Relaxed surfaces of Sc3Te2S2 (C2/m)

Miller indices refer to the conventional cell with roughly a = 12.7 Å, b = 3.8 Å, c = 7.0 Å, beta = 98.4°. A slab's termination, or an adsorbate's site, needn't be the most stable one. Unless it was free, the lattice is the bulk crystal's, which may come from another functional.

A (001) slab (4 S, 6 Sc and 4 Te atoms), relaxed in r2SCAN:
14
Lattice="3.8116 0 0 -1.9058 6.3316 0 0 0 27.0584" pbc="T T F"
Te 1.906 5.106 7.395
Sc 0 3.43 8.655
S 1.906 1.768 9.371
Sc 0 0.022 10.012
S 0 4.657 10.838
Sc 1.906 3.053 11.724
Te 0 1.122 12.669
Te 1.906 4.194 14.389
Sc 0 2.263 15.335
S 1.906 0.659 16.22
Sc 1.906 5.294 17.046
S 0 3.548 17.687
Sc 1.906 1.886 18.403
Te 0 0.21 19.664

A (001) slab with S2Sc beyond the crystal's formula (6 S, 7 Sc and 4 Te atoms), relaxed in r2SCAN:
17
Lattice="3.8116 0 0 -1.9058 6.3316 0 0 0 30.091" pbc="T T F"
S 1.906 1.426 7.502
Sc 0 0.007 8.307
S 0 4.532 8.715
Sc 1.906 2.956 9.501
Te 0 1.174 10.795
Te 1.906 4.165 12.396
Sc 0 2.318 13.478
S 1.906 0.707 14.346
Sc 1.906 5.316 15.045
S 0 3.594 15.745
Sc 1.906 1.983 16.613
Te 0 0.136 17.695
Te 1.906 3.127 19.296
Sc 0 1.345 20.59
S 0 6.1 21.376
Sc 1.906 4.294 21.784
S 0 2.875 22.589
